Relaxed surfaces of Cs2NaFeF6 (Fm-3m)

Miller indices refer to the conventional cell with roughly a = 8.7 Å. A slab's termination, or an adsorbate's site, needn't be the most stable one. Unless it was free, the lattice is the bulk crystal's, which may come from another functional.

A (111) slab (12 Cs, 36 F, 6 Fe and 6 Na atoms), relaxed in r2SCAN:
60
Lattice="6.1623 0 0 0 10.6734 0 0 0 31.4745" pbc="T T F"
Na 3.081 5.332 8.708
Cs 3.081 1.602 9.383
F 1.375 4.403 9.505
F 4.788 4.403 9.505
Cs 0 7.281 9.474
F 0 2.035 9.558
F 3.081 7.25 9.587
F 1.724 9.634 9.644
F 4.438 9.634 9.644
Fe 0 3.572 10.646
Fe 3.081 8.876 10.734
F 1.409 2.794 11.78
F 4.753 2.794 11.78
F 0 5.194 11.773
Cs 0 0.024 11.868
F 1.689 8.04 11.864
F 4.474 8.04 11.864
F 3.081 10.489 11.872
Cs 3.081 5.324 12.065
Na 3.081 1.773 13.211
Na 0 7.121 13.236
Cs 0 3.561 14.455
Cs 3.081 8.891 14.48
F 1.387 0.815 14.58
F 4.775 0.815 14.58
F 3.081 3.726 14.635
F 1.696 6.122 14.636
F 4.466 6.122 14.636
F 0 9.083 14.581
Fe 0 0.012 15.695
Fe 3.081 5.325 15.78
F 0 1.611 16.84
F 1.385 9.888 16.839
F 4.778 9.888 16.839
F 1.694 4.522 16.896
F 4.468 4.522 16.896
F 3.081 6.927 16.895
Cs 3.081 1.776 17.021
Cs 0 7.119 16.996
Na 3.081 8.889 18.239
Na 0 3.564 18.264
Cs 0 0.013 19.411
Cs 3.081 5.312 19.608
F 0 5.521 19.603
F 1.392 7.971 19.611
F 4.77 7.971 19.611
F 3.081 0.143 19.702
F 1.672 2.543 19.695
F 4.491 2.543 19.695
Fe 0 7.135 20.742
Fe 3.081 1.765 20.829
F 1.357 6.376 21.832
F 4.805 6.376 21.832
F 3.081 3.302 21.918
F 0 8.76 21.888
F 1.706 0.934 21.97
F 4.456 0.934 21.97
Cs 3.081 8.729 22.001
Cs 0 3.734 22.093
Na 0 0.005 22.768

A (111) slab (12 Cs, 36 F, 6 Fe and 6 Na atoms, net moment 0.1 μB), relaxed in r2SCAN with the first 20 atoms held:
60
Lattice="6.1623 0 0 0 10.6734 0 0 0 30.2166" pbc="T T F"
Cs 0 3.558 13.221
Cs 3.081 8.894 13.221
F 1.385 0.8 13.348
F 4.777 0.8 13.348
F 3.081 3.737 13.348
F 1.696 6.137 13.348
F 4.466 6.137 13.348
F 0 9.074 13.348
Fe 0 0 14.479
Fe 3.081 5.337 14.479
F 0 1.6 15.61
F 1.696 4.537 15.61
F 4.466 4.537 15.61
F 3.081 6.936 15.61
F 1.385 9.874 15.61
F 4.777 9.874 15.61
Cs 3.081 1.779 15.737
Cs 0 7.116 15.737
Na 0 3.558 16.995
Na 3.081 8.894 16.995
Cs 3.081 1.741 7.986
Cs 0 7.078 7.986
F 0 1.952 8.424
F 1.339 4.303 8.428
F 4.824 4.303 8.428
F 3.081 7.288 8.424
F 1.742 9.639 8.428
F 4.42 9.639 8.428
Fe 0 3.526 9.461
Fe 3.081 8.863 9.461
F 1.369 2.752 10.638
F 4.793 2.752 10.638
Cs 3.081 5.318 10.577
F 1.712 8.089 10.638
F 4.45 8.089 10.638
Cs 0 10.655 10.577
F 0 5.147 10.652
F 3.081 10.484 10.652
Na 3.081 1.757 11.825
Na 0 7.094 11.825
Cs 3.081 5.338 18.108
Cs 0 10.664 18.107
F 3.081 0.136 18.518
F 1.666 2.588 18.522
F 4.497 2.588 18.522
F 0 5.454 18.515
F 1.415 7.934 18.514
F 4.747 7.934 18.514
Fe 3.081 1.771 19.608
Fe 0 7.109 19.61
Cs 0 3.556 20.717
Cs 3.081 8.88 20.716
F 1.708 0.98 20.819
F 4.455 0.98 20.819
F 3.081 3.355 20.826
F 1.373 6.304 20.827
F 4.789 6.304 20.827
F 0 8.706 20.835
Na 0 0.002 21.514
Na 3.081 5.323 21.515

A (311) slab (16 Cs, 48 F, 8 Fe and 8 Na atoms), relaxed in r2SCAN:
80
Lattice="10.6734 0 0 -3.5578 11.7999 0 0 0 28.0719" pbc="T T F"
F 4.836 3.313 8.292
F 4.095 5.844 8.293
Fe 5.459 4.871 9.1
Cs 1.932 3.822 9.233
F 7.1 3.943 9.499
F 6.322 6.549 9.522
Cs 0.138 9.692 9.467
F 2.495 0.725 9.598
F 0.882 6.75 9.716
Na 8.932 2.954 10.332
Na 7.308 8.391 10.363
Cs 5.272 1.478 10.636
F 0.046 1.517 10.71
Cs 3.544 7.64 10.663
F 2.623 10.465 10.719
F -2.673 10.564 10.736
F 4.585 4.602 10.763
F -0.677 4.767 10.85
F -1.49 7.478 10.897
Fe 1.649 0.511 11.278
Fe 0.086 6.46 11.418
F 2.488 2.209 11.88
F -0.299 11.35 11.937
F 1.694 5.495 12.005
Cs 5.236 11.236 11.972
F 0.859 8.153 12.069
F 7.868 2.353 12.218
Cs 7.206 5.394 12.18
F 6.145 8.313 12.27
Na 3.508 4.274 12.748
Na 1.8 10.182 12.772
F 0.869 0.28 13.075
F -0.742 6.2 13.21
F 5.49 3.069 13.412
Cs 0.011 3.206 13.373
F 6.289 0.434 13.46
F 4.559 6.403 13.453
F 3.766 9.038 13.507
Cs -1.705 9.161 13.476
Fe 7.091 2.117 14.013
Fe 5.362 8.074 14.06
Cs 3.484 1.03 14.597
F 8.686 1.153 14.566
F 7.894 3.788 14.62
F 6.164 9.757 14.612
Cs 1.768 6.985 14.699
F 6.962 7.122 14.66
F 2.521 3.991 14.863
F 0.91 9.912 14.998
Na 10.653 0.009 15.3
Na -1.729 5.918 15.325
F 6.307 1.878 15.802
Cs 5.247 4.798 15.893
F 4.585 7.838 15.855
F 0.919 2.039 16.003
F 0.085 4.697 16.067
F -1.479 10.641 16.135
Cs 3.659 10.755 16.101
F -0.709 7.982 16.192
Fe 1.693 3.731 16.655
Fe 0.13 9.68 16.795
F 3.269 2.713 17.176
F 2.456 5.424 17.223
F 7.868 5.589 17.31
F 0.895 11.427 17.337
Cs 8.908 2.551 17.41
F 1.732 8.674 17.363
Cs 7.181 8.713 17.436
F 6.272 11.526 17.354
Na 5.145 1.799 17.709
Na 3.52 7.238 17.741
F 0.897 3.442 18.357
F 6.131 3.642 18.549
F -0.716 9.467 18.475
Cs 1.641 0.499 18.606
F 5.352 6.247 18.574
Cs -0.152 6.369 18.839
Fe 6.994 5.32 18.973
F 8.356 4.347 19.782
F 7.617 6.879 19.779

A (100) slab (8 Cs, 24 F, 4 Fe and 4 Na atoms), relaxed in r2SCAN:
40
Lattice="6.1623 0 0 0 6.1623 0 0 0 33.8096" pbc="T T F"
Cs 3.081 0 8.275
F 3.081 3.081 8.391
F 1.712 1.644 10.322
F 4.45 1.644 10.322
Fe 3.081 3.081 10.286
F 1.712 4.518 10.322
F 4.45 4.518 10.322
Na 0 0 10.577
F 3.081 3.081 12.267
Cs 0 3.081 12.465
Cs 3.081 0 12.558
F 0 0 12.79
Fe 0 0 14.748
F 1.383 1.387 14.727
F 4.779 1.387 14.727
Na 3.081 3.081 14.696
F 1.383 4.776 14.727
F 4.779 4.776 14.727
F 0 0 16.699
Cs 3.081 0 16.91
Cs 0 3.081 16.899
F 3.081 3.081 17.111
Na 0 0 19.114
F 1.698 1.694 19.083
F 4.464 1.694 19.083
Fe 3.081 3.081 19.062
F 1.698 4.468 19.083
F 4.464 4.468 19.083
F 3.081 3.081 21.02
Cs 3.081 0 21.345
Cs 0 3.081 21.252
F 0 0 21.543
Na 3.081 3.081 23.232
Fe 0 0 23.523
F 1.369 1.437 23.487
F 4.794 1.437 23.487
F 1.369 4.725 23.487
F 4.794 4.725 23.487
F 0 0 25.419
Cs 0 3.081 25.534

A (110) slab (8 Cs, 24 F, 4 Fe and 4 Na atoms), relaxed in r2SCAN:
40
Lattice="6.1623 0 0 0 8.7148 0 0 0 28.3941" pbc="T T F"
F 1.685 4.357 8.338
F 4.477 4.357 8.338
Cs 0 2.293 9.434
Cs 0 6.422 9.434
Fe 3.081 4.357 9.581
F 3.081 2.331 9.657
F 3.081 6.384 9.657
Na 3.081 0 9.9
F 1.687 4.357 11.029
F 4.476 4.357 11.029
F 1.348 0 11.195
F 4.814 0 11.195
Fe 0 0 12.613
F 0 1.955 12.6
Na 0 4.357 12.634
F 0 6.76 12.6
Cs 3.081 2.222 12.685
Cs 3.081 6.493 12.685
F 1.392 0 13.982
F 4.771 0 13.982
F 1.69 4.357 14.412
F 4.473 4.357 14.412
Cs 0 2.135 15.71
Cs 0 6.579 15.71
Na 3.081 0 15.76
F 3.081 2.403 15.794
Fe 3.081 4.357 15.781
F 3.081 6.312 15.794
F 1.733 4.357 17.2
F 4.429 4.357 17.2
F 1.394 0 17.365
F 4.768 0 17.365
Na 0 4.357 18.494
F 0 2.026 18.738
F 0 6.689 18.738
Fe 0 0 18.814
Cs 3.081 2.064 18.961
Cs 3.081 6.651 18.961
F 1.396 0 20.056
F 4.766 0 20.056
